Relaxed structures from a DFT study of gaseous BBr; name: boron monobromide

They can include metastable forms and fragments. An ion may have rearranged or come apart. Learned potentials proposed many of the starting structures.

The neutral form of BBr (1 B and 1 Br atoms, singlet), relaxed in ωB97X-D3(BJ):
2
pbc="F F F"
B 0.728 -0.292 -0.526
Br -0.728 0.292 0.526

The cation of BBr (1 B and 1 Br atoms, charge +1, doublet), relaxed in ωB97X-D3(BJ):
2
pbc="F F F"
B 0.677 -0.282 -0.475
Br -0.677 0.282 0.475

The anion of BBr (1 B and 1 Br atoms, charge -1, doublet), relaxed in ωB97X-D3(BJ):
2
pbc="F F F"
B 0.797 -0.315 -0.617
Br -0.797 0.315 0.617
